Relaxed point defects in Rb3Sc3Po2Se4 (C2/m)

Each is one defect in a periodic cell, named by the atoms that it adds and removes. Nearby atoms may have rearranged, and its site needn't be the most stable one. Unless it was free, the lattice is the bulk crystal's, which may come from another functional.

One Se vacancy (Po10Rb15Sc15Se19, net moment 1.1 μB), relaxed in r2SCAN:
59
Lattice="0 -12.5152 0 -9.7699 0 8.1753 -8.2678 18.7728 -8.1571" pbc="T T T"
Se -7.063 4.225 -6.698
Se -7.043 8.303 -6.706
Po -7.062 12.497 -6.45
Rb -5.964 2.353 -4.057
Rb -9.544 3.916 -4.066
Rb -5.931 6.244 -4.067
Rb -13.138 6.253 -4.056
Rb -9.535 8.578 -4.102
Rb -13.142 10.15 -4.061
Rb -9.582 12.525 -4.066
Rb -13.12 14.832 -4.053
Rb -5.987 10.137 -4.018
Po -4.79 -0.005 -1.675
Po -15.649 6.221 -1.718
Po -8.381 6.25 -1.675
Po -12.025 12.442 -1.575
Se -4.792 -4.225 -1.454
Se -8.331 10.448 -1.506
Se -15.679 14.652 -1.492
Se -8.445 2.028 -1.43
Se -12.045 4.217 -1.433
Se -4.823 4.206 -1.441
Se -12.05 8.331 -1.384
Se -15.6 10.488 -1.377
Sc -14.533 8.405 -0.087
Sc -10.564 10.179 -0.13
Sc -14.571 12.733 -0.118
Sc -0.009 -8.541 0.006
Sc -3.596 -6.271 0.006
Sc -7.138 -4.015 0.019
Sc -0.04 -3.95 0.022
Sc -3.605 -2.291 0.011
Sc -7.199 0.011 0.037
Sc -0.028 -0.001 0.014
Sc -10.837 2.294 0.014
Sc -3.61 2.291 0.006
Sc -14.432 4.027 0.041
Sc -7.222 3.955 0.01
Sc -10.811 6.244 0.008
Se -2.388 -8.306 1.463
Se -9.585 -4.225 1.454
Se -2.392 -4.217 1.469
Se -5.993 -2.057 1.474
Se -13.259 2.043 1.463
Se -6.015 2.037 1.477
Se -9.626 4.204 1.472
Po -6.027 -6.279 1.707
Po -9.711 -0.054 1.683
Po -2.446 -0.001 1.69
Po -13.248 6.317 1.713
Rb -8.475 -2.358 4.024
Rb -8.497 -6.274 4.078
Rb -12.08 -3.857 4.086
Rb -8.499 2.354 4.074
Rb -12.125 3.935 4.1
Rb -12.083 0.074 4.165
Po -10.935 -6.241 6.488
Se -10.983 -2.035 6.722
Se -10.979 2.059 6.724
